Relaxed structures from a DFT study of these cases:
- a 2-atom W cluster on Al(111)
- a single W adatom on Al(111)
- a 3-atom W cluster on Al(111)
- a 4-atom W cluster on Al(111)
- a 5-atom W cluster on Al(111)
- a 6-atom W cluster on Al(111)

They can include metastable forms and reference structures, such as a clean host or a free molecule. Learned potentials proposed many of the starting structures, and made any amorphous part.

A slab (Al64W5), relaxed in RPBE with the first 32 atoms held:
69
Lattice="11.4993 0 0 5.7497 9.9587 0 0 0 25.8846" pbc="T T F"
Al 1.437 0.83 2.038
Al 4.313 0.83 2.038
Al 7.187 0.83 2.038
Al 10.062 0.83 2.038
Al 2.875 3.319 2.038
Al 5.75 3.319 2.038
Al 8.624 3.319 2.038
Al 11.499 3.319 2.038
Al 4.313 5.809 2.038
Al 7.187 5.809 2.038
Al 10.062 5.809 2.038
Al 12.936 5.809 2.038
Al 5.75 8.298 2.038
Al 8.625 8.298 2.038
Al 11.499 8.298 2.038
Al 14.374 8.298 2.038
Al 2.875 1.66 4.385
Al 5.75 1.66 4.385
Al 8.625 1.66 4.385
Al 11.499 1.66 4.385
Al 4.313 4.15 4.385
Al 7.187 4.15 4.385
Al 10.062 4.15 4.385
Al 12.936 4.15 4.385
Al 5.75 6.639 4.385
Al 8.625 6.639 4.385
Al 11.499 6.639 4.385
Al 14.374 6.639 4.385
Al 7.187 9.129 4.385
Al 10.062 9.129 4.385
Al 12.936 9.129 4.385
Al 15.812 9.129 4.385
Al 10.066 2.447 6.647
Al 11.553 4.951 6.626
Al 8.651 5.099 6.6
Al 15.799 7.468 6.644
Al 5.762 0.042 6.711
Al 1.486 2.468 6.708
Al 4.295 2.497 6.735
Al 7.17 2.451 6.714
Al 5.772 4.974 6.748
Al 14.357 4.986 6.719
Al 10.05 7.57 6.706
Al 5.759 9.943 6.677
Al 8.615 9.937 6.692
Al 8.594 0.019 6.766
Al 7.197 7.465 6.79
Al 12.917 7.461 6.757
Al 8.608 3.656 8.736
Al 10.404 5.974 8.811
Al 11.526 3.149 8.913
Al 4.232 0.744 9.046
Al 4.187 5.834 8.985
Al 5.714 8.248 9.021
Al 14.379 8.349 9.04
Al 1.478 0.667 9.058
Al 10.139 0.657 9.066
Al 5.517 3.241 9.127
Al 11.63 8.545 9.125
Al 2.738 3.324 9.183
Al 6.787 5.775 9.361
Al 13.055 5.932 9.376
Al 8.586 8.078 9.438
Al 7.441 1.117 9.76
W 9.697 2.622 10.853
W 7.373 3.603 11.045
W 11.287 4.685 11.037
W 8.937 5.625 10.952
W 9.383 4.112 12.808

A slab (Al64W5), relaxed in PBEsol with the first 32 atoms held:
69
Lattice="11.3542 0 0 5.6771 9.833 0 0 0 25.558" pbc="T T F"
Al 1.419 0.819 2.012
Al 4.258 0.819 2.012
Al 7.096 0.819 2.012
Al 9.935 0.819 2.012
Al 2.838 3.277 2.012
Al 5.677 3.277 2.012
Al 8.516 3.277 2.012
Al 11.354 3.277 2.012
Al 4.258 5.735 2.012
Al 7.096 5.735 2.012
Al 9.935 5.735 2.012
Al 12.773 5.735 2.012
Al 5.677 8.194 2.012
Al 8.516 8.194 2.012
Al 11.354 8.194 2.012
Al 14.193 8.194 2.012
Al 2.838 1.639 4.33
Al 5.677 1.639 4.33
Al 8.516 1.639 4.33
Al 11.354 1.639 4.33
Al 4.258 4.097 4.33
Al 7.096 4.097 4.33
Al 9.935 4.097 4.33
Al 12.773 4.097 4.33
Al 5.677 6.556 4.33
Al 8.516 6.556 4.33
Al 11.354 6.556 4.33
Al 14.193 6.556 4.33
Al 7.096 9.014 4.33
Al 9.935 9.014 4.33
Al 12.773 9.014 4.33
Al 15.613 9.014 4.33
Al 11.415 4.881 6.531
Al 8.536 5.032 6.516
Al 1.473 2.429 6.633
Al 7.074 2.423 6.625
Al 9.94 2.416 6.563
Al 15.595 7.375 6.575
Al 9.924 7.476 6.616
Al 5.688 9.817 6.605
Al 8.508 9.81 6.634
Al 5.691 0.04 6.653
Al 8.484 0.017 6.686
Al 4.239 2.458 6.656
Al 5.683 4.913 6.657
Al 14.185 4.918 6.653
Al 7.1 7.377 6.702
Al 12.752 7.37 6.684
Al 8.489 3.588 8.616
Al 10.258 5.873 8.667
Al 11.387 3.126 8.797
Al 4.153 5.761 8.913
Al 5.644 8.154 8.928
Al 14.191 8.248 8.948
Al 1.451 0.68 8.978
Al 4.195 0.749 8.962
Al 10.001 0.667 8.952
Al 5.466 3.215 8.99
Al 2.711 3.279 9.095
Al 11.462 8.405 9.05
Al 6.75 5.712 9.167
Al 12.885 5.835 9.2
Al 8.502 8.008 9.303
Al 7.338 1.126 9.648
W 9.581 2.613 10.702
W 8.832 5.593 10.784
W 7.27 3.594 10.904
W 11.145 4.65 10.886
W 9.227 4.084 12.619

A slab (Al64W6, net moment 2.1 μB), relaxed in r2SCAN+rVV10 with the first 32 atoms held:
70
Lattice="11.284 0 0 5.642 9.7722 0 0 0 25.4" pbc="T T F"
Al 1.41 0.814 2
Al 4.232 0.814 2
Al 7.052 0.814 2
Al 9.874 0.814 2
Al 2.821 3.257 2
Al 5.642 3.257 2
Al 8.463 3.257 2
Al 11.284 3.257 2
Al 4.232 5.7 2
Al 7.052 5.7 2
Al 9.874 5.7 2
Al 12.694 5.7 2
Al 5.642 8.143 2
Al 8.463 8.143 2
Al 11.284 8.143 2
Al 14.105 8.143 2
Al 2.821 1.629 4.303
Al 5.642 1.629 4.303
Al 8.463 1.629 4.303
Al 11.284 1.629 4.303
Al 4.232 4.072 4.303
Al 7.052 4.072 4.303
Al 9.874 4.072 4.303
Al 12.694 4.072 4.303
Al 5.642 6.515 4.303
Al 8.463 6.515 4.303
Al 11.284 6.515 4.303
Al 14.105 6.515 4.303
Al 7.052 8.958 4.303
Al 9.874 8.958 4.303
Al 12.694 8.958 4.303
Al 15.516 8.958 4.303
Al 7.069 2.386 6.544
Al 9.932 2.409 6.519
Al 5.588 4.894 6.54
Al 8.474 4.931 6.478
Al 2.826 0.019 6.609
Al 5.655 0.021 6.628
Al 1.425 2.437 6.648
Al 4.199 2.432 6.585
Al 11.312 4.862 6.613
Al 15.476 7.334 6.635
Al 7.043 7.377 6.582
Al 9.889 7.414 6.564
Al 5.655 9.752 6.604
Al 14.062 9.751 6.631
Al 14.058 4.872 6.675
Al 12.671 7.312 6.666
Al 8.58 3.342 8.61
Al 5.673 3.202 8.726
Al 6.981 5.677 8.709
Al 9.804 5.869 8.685
Al 9.883 0.714 8.826
Al 1.462 0.78 8.927
Al 4.087 5.741 8.949
Al 4.292 0.833 8.964
Al 11.337 3.08 9.027
Al 5.616 8.139 9.004
Al 8.463 8.214 9.029
Al 11.299 8.238 9.016
Al 14.021 8.156 9.017
Al 2.87 3.239 9.051
Al 12.524 5.616 9.226
Al 7.168 1.026 9.589
W 9.309 2.318 10.836
W 7.273 3.879 10.784
W 10.165 4.566 10.849
W 4.754 4.156 10.94
W 8.28 6.231 10.9
W 5.762 6.306 11.001

A slab (Al64W6, net moment 1 μB), relaxed in r2SCAN+rVV10 with the first 32 atoms held:
70
Lattice="11.284 0 0 5.642 9.7722 0 0 0 25.4" pbc="T T F"
Al 1.41 0.814 2
Al 4.232 0.814 2
Al 7.052 0.814 2
Al 9.874 0.814 2
Al 2.821 3.257 2
Al 5.642 3.257 2
Al 8.463 3.257 2
Al 11.284 3.257 2
Al 4.232 5.7 2
Al 7.052 5.7 2
Al 9.874 5.7 2
Al 12.694 5.7 2
Al 5.642 8.143 2
Al 8.463 8.143 2
Al 11.284 8.143 2
Al 14.105 8.143 2
Al 2.821 1.629 4.303
Al 5.642 1.629 4.303
Al 8.463 1.629 4.303
Al 11.284 1.629 4.303
Al 4.232 4.072 4.303
Al 7.052 4.072 4.303
Al 9.874 4.072 4.303
Al 12.694 4.072 4.303
Al 5.642 6.515 4.303
Al 8.463 6.515 4.303
Al 11.284 6.515 4.303
Al 14.105 6.515 4.303
Al 7.052 8.958 4.303
Al 9.874 8.958 4.303
Al 12.694 8.958 4.303
Al 15.516 8.958 4.303
Al 5.665 0.059 6.48
Al 9.913 7.28 6.479
Al 8.4 9.763 6.481
Al 8.475 0.024 6.637
Al 9.874 2.442 6.582
Al 12.667 2.443 6.636
Al 4.235 2.5 6.559
Al 5.629 4.859 6.582
Al 8.479 4.863 6.639
Al 14.088 4.912 6.582
Al 4.262 7.332 6.583
Al 7.003 7.305 6.561
Al 12.741 7.298 6.56
Al 7.004 2.444 6.72
Al 11.307 4.928 6.724
Al 5.665 9.73 6.718
Al 3.994 0.8 8.631
Al 8.599 7.939 8.634
Al 11.39 8.357 8.633
Al 2.691 3.496 8.873
Al 6.912 5.459 8.877
Al 4.234 5.701 8.902
Al 14.38 8.138 8.875
Al 9.961 0.824 8.958
Al 8.432 3.169 8.957
Al 11.231 3.321 8.96
Al 7.305 0.778 9.194
Al 1.316 1.046 9.185
Al 9.715 5.489 9.201
Al 5.541 2.962 9.635
Al 12.487 5.932 9.622
Al 5.949 8.2 9.625
W 5.282 0.394 10.772
W 10.395 7.438 10.772
W 8.296 9.261 10.772
W 3.323 1.955 10.851
W 7.924 6.785 10.854
W 12.726 8.354 10.852

A slab (Al64W6), relaxed in r2SCAN+rVV10 with the first 32 atoms held:
70
Lattice="11.284 0 0 5.642 9.7722 0 0 0 25.4" pbc="T T F"
Al 1.41 0.814 2
Al 4.232 0.814 2
Al 7.052 0.814 2
Al 9.874 0.814 2
Al 2.821 3.257 2
Al 5.642 3.257 2
Al 8.463 3.257 2
Al 11.284 3.257 2
Al 4.232 5.7 2
Al 7.052 5.7 2
Al 9.874 5.7 2
Al 12.694 5.7 2
Al 5.642 8.143 2
Al 8.463 8.143 2
Al 11.284 8.143 2
Al 14.105 8.143 2
Al 2.821 1.629 4.303
Al 5.642 1.629 4.303
Al 8.463 1.629 4.303
Al 11.284 1.629 4.303
Al 4.232 4.072 4.303
Al 7.052 4.072 4.303
Al 9.874 4.072 4.303
Al 12.694 4.072 4.303
Al 5.642 6.515 4.303
Al 8.463 6.515 4.303
Al 11.284 6.515 4.303
Al 14.105 6.515 4.303
Al 7.052 8.958 4.303
Al 9.874 8.958 4.303
Al 12.694 8.958 4.303
Al 15.516 8.958 4.303
Al 7.118 2.372 6.487
Al 5.681 4.924 6.461
Al 14.015 4.857 6.522
Al 7.067 7.415 6.532
Al 11.278 0.013 6.584
Al 2.836 0.06 6.593
Al 9.889 2.422 6.609
Al 12.683 2.452 6.623
Al 8.466 4.854 6.65
Al 11.207 4.881 6.638
Al 9.839 7.324 6.626
Al 15.472 7.347 6.61
Al 14.128 9.727 6.604
Al 5.613 0.011 6.7
Al 4.225 2.454 6.678
Al 12.676 7.35 6.656
Al 6.037 3.378 8.595
Al 4.211 5.437 8.632
Al 6.947 5.984 8.735
Al 9.944 0.71 8.927
Al 1.458 0.857 8.903
Al 11.214 3.228 8.924
Al 12.455 5.745 8.931
Al 5.699 8.288 8.93
Al 8.498 8.319 8.931
Al 7.236 0.4 8.982
Al 8.598 2.947 9.043
Al 11.158 8.097 8.966
Al 2.539 3.308 9.122
Al 9.663 5.629 9.192
Al 4.453 1.045 9.442
Al 14.273 7.874 9.701
W 4.623 3.557 10.681
W 6.716 2.204 10.811
W 7.432 4.572 10.793
W 5.202 6.387 10.813
W 14.222 5.469 10.86
W 5.736 4.675 12.513

A slab (Al64W6), relaxed in r2SCAN+rVV10 with the first 32 atoms held:
70
Lattice="11.284 0 0 5.642 9.7722 0 0 0 25.4" pbc="T T F"
Al 1.41 0.814 2
Al 4.232 0.814 2
Al 7.052 0.814 2
Al 9.874 0.814 2
Al 2.821 3.257 2
Al 5.642 3.257 2
Al 8.463 3.257 2
Al 11.284 3.257 2
Al 4.232 5.7 2
Al 7.052 5.7 2
Al 9.874 5.7 2
Al 12.694 5.7 2
Al 5.642 8.143 2
Al 8.463 8.143 2
Al 11.284 8.143 2
Al 14.105 8.143 2
Al 2.821 1.629 4.303
Al 5.642 1.629 4.303
Al 8.463 1.629 4.303
Al 11.284 1.629 4.303
Al 4.232 4.072 4.303
Al 7.052 4.072 4.303
Al 9.874 4.072 4.303
Al 12.694 4.072 4.303
Al 5.642 6.515 4.303
Al 8.463 6.515 4.303
Al 11.284 6.515 4.303
Al 14.105 6.515 4.303
Al 7.052 8.958 4.303
Al 9.874 8.958 4.303
Al 12.694 8.958 4.303
Al 15.516 8.958 4.303
Al 12.644 7.519 6.367
Al 8.518 0.107 6.545
Al 1.436 2.285 6.488
Al 7.169 2.502 6.544
Al 9.813 7.166 6.477
Al 2.879 4.792 6.568
Al 5.669 4.916 6.579
Al 11.491 4.889 6.571
Al 6.971 7.286 6.605
Al 16.871 9.695 6.605
Al 5.641 0.073 6.662
Al 4.204 2.311 6.721
Al 8.493 4.893 6.678
Al 8.524 9.604 6.811
Al 10.041 2.608 7.069
Al 15.282 7.247 7.106
W 12.983 6.256 8.543
Al 4.399 4.052 8.733
Al 10.493 7.996 8.726
Al 1.107 1 8.843
W 12.946 3.59 8.822
W 10.311 5.296 8.859
Al 12.914 9.135 8.881
Al 9.662 0.482 9.016
Al 6.035 1.862 8.953
Al 8.191 3.457 9.017
Al 5.912 8.196 8.978
Al 7.816 6.284 9.224
Al 10.595 2.723 9.911
Al 3.448 1.896 9.994
Al 8.306 8.99 9.973
Al 14.844 7.706 10.153
Al 5.505 5.735 10.429
W 14.132 5.147 10.533
W 12.184 7.295 10.672
Al 10.845 9.658 10.788
W 11.664 4.865 10.997
Al 9.619 6.867 11.096

A slab (Al64W6), relaxed in RPBE with the first 32 atoms held:
70
Lattice="11.4993 0 0 5.7497 9.9587 0 0 0 25.8846" pbc="T T F"
Al 1.437 0.83 2.038
Al 4.313 0.83 2.038
Al 7.187 0.83 2.038
Al 10.062 0.83 2.038
Al 2.875 3.319 2.038
Al 5.75 3.319 2.038
Al 8.624 3.319 2.038
Al 11.499 3.319 2.038
Al 4.313 5.809 2.038
Al 7.187 5.809 2.038
Al 10.062 5.809 2.038
Al 12.936 5.809 2.038
Al 5.75 8.298 2.038
Al 8.625 8.298 2.038
Al 11.499 8.298 2.038
Al 14.374 8.298 2.038
Al 2.875 1.66 4.385
Al 5.75 1.66 4.385
Al 8.625 1.66 4.385
Al 11.499 1.66 4.385
Al 4.313 4.15 4.385
Al 7.187 4.15 4.385
Al 10.062 4.15 4.385
Al 12.936 4.15 4.385
Al 5.75 6.639 4.385
Al 8.625 6.639 4.385
Al 11.499 6.639 4.385
Al 14.374 6.639 4.385
Al 7.187 9.129 4.385
Al 10.062 9.129 4.385
Al 12.936 9.129 4.385
Al 15.812 9.129 4.385
Al 5.745 0.083 6.594
Al 10.135 7.432 6.603
Al 8.557 9.915 6.596
Al 4.327 2.547 6.71
Al 7.138 2.478 6.729
Al 10.063 2.49 6.684
Al 5.746 4.963 6.722
Al 11.517 5.031 6.732
Al 14.366 4.991 6.718
Al 12.982 7.427 6.709
Al 4.33 7.47 6.72
Al 7.131 7.45 6.704
Al 5.784 9.918 6.726
Al 8.588 0.015 6.787
Al 1.443 2.45 6.783
Al 8.658 5.005 6.785
Al 3.91 0.817 8.826
Al 8.819 7.983 8.823
Al 11.687 8.657 8.818
Al 10.289 0.85 8.993
Al 8.533 3.121 8.99
Al 11.373 3.497 8.994
Al 2.742 3.541 9.097
Al 7.056 5.593 9.102
Al 4.309 5.803 9.105
Al 14.644 8.299 9.102
Al 5.834 2.821 9.725
Al 12.463 5.993 9.719
Al 6.129 8.633 9.784
Al 7.926 0.771 10.218
Al 1.117 1.506 10.246
Al 9.644 5.203 10.215
W 5.465 0.322 10.916
W 10.482 7.561 10.907
W 8.493 9.559 10.93
W 3.628 2.039 11.117
W 7.933 7.103 11.121
W 12.888 8.295 11.111

A slab (Al64W6), relaxed in PBEsol with the first 32 atoms held:
70
Lattice="11.3542 0 0 5.6771 9.833 0 0 0 25.558" pbc="T T F"
Al 1.419 0.819 2.012
Al 4.258 0.819 2.012
Al 7.096 0.819 2.012
Al 9.935 0.819 2.012
Al 2.838 3.277 2.012
Al 5.677 3.277 2.012
Al 8.516 3.277 2.012
Al 11.354 3.277 2.012
Al 4.258 5.735 2.012
Al 7.096 5.735 2.012
Al 9.935 5.735 2.012
Al 12.773 5.735 2.012
Al 5.677 8.194 2.012
Al 8.516 8.194 2.012
Al 11.354 8.194 2.012
Al 14.193 8.194 2.012
Al 2.838 1.639 4.33
Al 5.677 1.639 4.33
Al 8.516 1.639 4.33
Al 11.354 1.639 4.33
Al 4.258 4.097 4.33
Al 7.096 4.097 4.33
Al 9.935 4.097 4.33
Al 12.773 4.097 4.33
Al 5.677 6.556 4.33
Al 8.516 6.556 4.33
Al 11.354 6.556 4.33
Al 14.193 6.556 4.33
Al 7.096 9.014 4.33
Al 9.935 9.014 4.33
Al 12.773 9.014 4.33
Al 15.613 9.014 4.33
Al 5.704 0.066 6.506
Al 9.978 7.319 6.506
Al 8.445 9.824 6.506
Al 4.265 2.523 6.597
Al 9.935 2.458 6.613
Al 5.668 4.888 6.622
Al 14.172 4.939 6.621
Al 7.037 7.349 6.598
Al 12.825 7.337 6.597
Al 4.287 7.382 6.622
Al 8.526 0.022 6.679
Al 12.75 2.457 6.68
Al 8.529 4.897 6.679
Al 7.045 2.451 6.757
Al 11.373 4.965 6.758
Al 5.709 9.792 6.757
Al 4.006 0.801 8.655
Al 8.659 7.984 8.656
Al 11.464 8.424 8.656
Al 2.703 3.539 8.944
Al 6.938 5.488 8.944
Al 14.485 8.181 8.944
Al 10.044 0.831 8.993
Al 8.471 3.177 8.993
Al 11.29 3.366 8.995
Al 4.257 5.737 8.951
Al 7.405 0.764 9.3
Al 1.314 1.114 9.296
Al 9.731 5.495 9.301
Al 5.609 2.943 9.692
Al 12.514 5.966 9.687
Al 6.004 8.303 9.688
W 5.324 0.371 10.787
W 10.432 7.495 10.787
W 8.369 9.341 10.787
W 3.382 1.953 10.88
W 7.969 6.868 10.881
W 12.774 8.385 10.882

A slab (Al64W6), relaxed in RPBE with the first 32 atoms held:
70
Lattice="11.4993 0 0 5.7497 9.9587 0 0 0 25.8846" pbc="T T F"
Al 1.437 0.83 2.038
Al 4.313 0.83 2.038
Al 7.187 0.83 2.038
Al 10.062 0.83 2.038
Al 2.875 3.319 2.038
Al 5.75 3.319 2.038
Al 8.624 3.319 2.038
Al 11.499 3.319 2.038
Al 4.313 5.809 2.038
Al 7.187 5.809 2.038
Al 10.062 5.809 2.038
Al 12.936 5.809 2.038
Al 5.75 8.298 2.038
Al 8.625 8.298 2.038
Al 11.499 8.298 2.038
Al 14.374 8.298 2.038
Al 2.875 1.66 4.385
Al 5.75 1.66 4.385
Al 8.625 1.66 4.385
Al 11.499 1.66 4.385
Al 4.313 4.15 4.385
Al 7.187 4.15 4.385
Al 10.062 4.15 4.385
Al 12.936 4.15 4.385
Al 5.75 6.639 4.385
Al 8.625 6.639 4.385
Al 11.499 6.639 4.385
Al 14.374 6.639 4.385
Al 7.187 9.129 4.385
Al 10.062 9.129 4.385
Al 12.936 9.129 4.385
Al 15.812 9.129 4.385
Al 7.262 2.416 6.592
Al 14.273 4.944 6.632
Al 5.801 5.028 6.569
Al 7.199 7.563 6.645
Al 11.484 0.003 6.69
Al 2.893 0.069 6.687
Al 10.076 2.47 6.714
Al 12.929 2.503 6.732
Al 10.028 7.47 6.715
Al 15.765 7.494 6.735
Al 14.38 9.912 6.732
Al 5.732 0.026 6.832
Al 4.305 2.504 6.805
Al 8.64 4.951 6.774
Al 11.421 4.982 6.762
Al 12.921 7.489 6.771
Al 6.19 3.454 8.73
Al 4.278 5.506 8.764
Al 7.088 6.112 8.882
Al 1.495 0.866 9.028
Al 8.667 8.492 9.042
Al 10.152 0.69 9.053
Al 11.42 3.293 9.058
Al 12.696 5.871 9.108
Al 11.339 8.226 9.095
Al 7.406 0.306 9.23
Al 8.78 2.919 9.237
Al 5.838 8.451 9.152
Al 2.547 3.342 9.358
Al 9.837 5.69 9.405
Al 4.578 1.074 9.602
Al 14.616 8.024 10.006
W 4.726 3.62 10.835
W 7.578 4.625 10.939
W 6.834 2.235 10.982
W 14.507 5.543 11.034
W 5.307 6.456 10.971
W 5.881 4.726 12.694

A slab (Al64W6), relaxed in PBEsol with the first 32 atoms held:
70
Lattice="11.3542 0 0 5.6771 9.833 0 0 0 25.558" pbc="T T F"
Al 1.419 0.819 2.012
Al 4.258 0.819 2.012
Al 7.096 0.819 2.012
Al 9.935 0.819 2.012
Al 2.838 3.277 2.012
Al 5.677 3.277 2.012
Al 8.516 3.277 2.012
Al 11.354 3.277 2.012
Al 4.258 5.735 2.012
Al 7.096 5.735 2.012
Al 9.935 5.735 2.012
Al 12.773 5.735 2.012
Al 5.677 8.194 2.012
Al 8.516 8.194 2.012
Al 11.354 8.194 2.012
Al 14.193 8.194 2.012
Al 2.838 1.639 4.33
Al 5.677 1.639 4.33
Al 8.516 1.639 4.33
Al 11.354 1.639 4.33
Al 4.258 4.097 4.33
Al 7.096 4.097 4.33
Al 9.935 4.097 4.33
Al 12.773 4.097 4.33
Al 5.677 6.556 4.33
Al 8.516 6.556 4.33
Al 11.354 6.556 4.33
Al 14.193 6.556 4.33
Al 7.096 9.014 4.33
Al 9.935 9.014 4.33
Al 12.773 9.014 4.33
Al 15.613 9.014 4.33
Al 7.169 2.378 6.513
Al 14.087 4.885 6.544
Al 5.726 4.959 6.48
Al 11.34 0.014 6.615
Al 2.857 0.065 6.622
Al 9.943 2.438 6.644
Al 15.565 7.395 6.649
Al 7.112 7.473 6.557
Al 14.209 9.784 6.649
Al 5.651 0.015 6.742
Al 4.246 2.471 6.722
Al 12.759 2.467 6.655
Al 8.527 4.882 6.697
Al 11.273 4.915 6.677
Al 9.901 7.369 6.657
Al 12.755 7.394 6.706
Al 6.103 3.406 8.618
Al 4.223 5.436 8.64
Al 6.985 6.036 8.756
Al 1.476 0.862 8.94
Al 10.011 0.694 8.971
Al 11.272 3.248 8.961
Al 12.504 5.784 9.001
Al 11.211 8.139 9.018
Al 5.751 8.351 8.989
Al 8.554 8.376 8.967
Al 7.286 0.367 9.064
Al 8.664 2.912 9.146
Al 2.521 3.318 9.196
Al 9.693 5.633 9.315
Al 4.495 1.057 9.501
Al 14.375 7.908 9.771
W 4.646 3.578 10.686
W 6.72 2.208 10.842
W 7.436 4.582 10.79
W 5.22 6.417 10.804
W 14.32 5.48 10.881
W 5.739 4.728 12.512
